Relaxed surfaces of I2Pd20Mn5Ni (P4mm)

Miller indices refer to the conventional cell with roughly a = 3.9 Å, c = 29.5 Å. A slab's termination, or an adsorbate's site, needn't be the most stable one. Unless it was free, the lattice is the bulk crystal's, which may come from another functional.

A (001) slab (2 I, 5 Mn, 1 Ni and 20 Pd atoms, net moment 7.5 μB), relaxed in r2SCAN with the first 18 atoms held:
28
Lattice="3.9238 0 0 0 3.9238 0 0 0 41.2254" pbc="T T F"
Pd 1.962 0 12.927
Pd 0 1.962 12.927
Pd 0 0 14.86
Mn 1.962 1.962 14.874
Pd 1.962 0 16.798
Pd 0 1.962 16.798
Pd 0 0 18.733
Mn 1.962 1.962 18.729
Pd 1.962 0 20.668
Pd 0 1.962 20.668
Mn 0 0 22.624
Pd 1.962 1.962 22.614
Pd 1.962 0 24.563
Pd 0 1.962 24.563
Mn 0 0 26.498
Pd 1.962 1.962 26.507
Pd 1.962 0 28.442
Pd 0 1.962 28.442
I 1.962 1.962 7.141
Pd 1.962 0 9.082
Pd 0 1.962 9.082
Mn 0 0 10.984
Pd 1.962 1.962 10.997
Pd 0 0 30.312
Ni 1.962 1.962 30.254
Pd 1.962 0 32.142
Pd 0 1.962 32.142
I 0 0 34.084
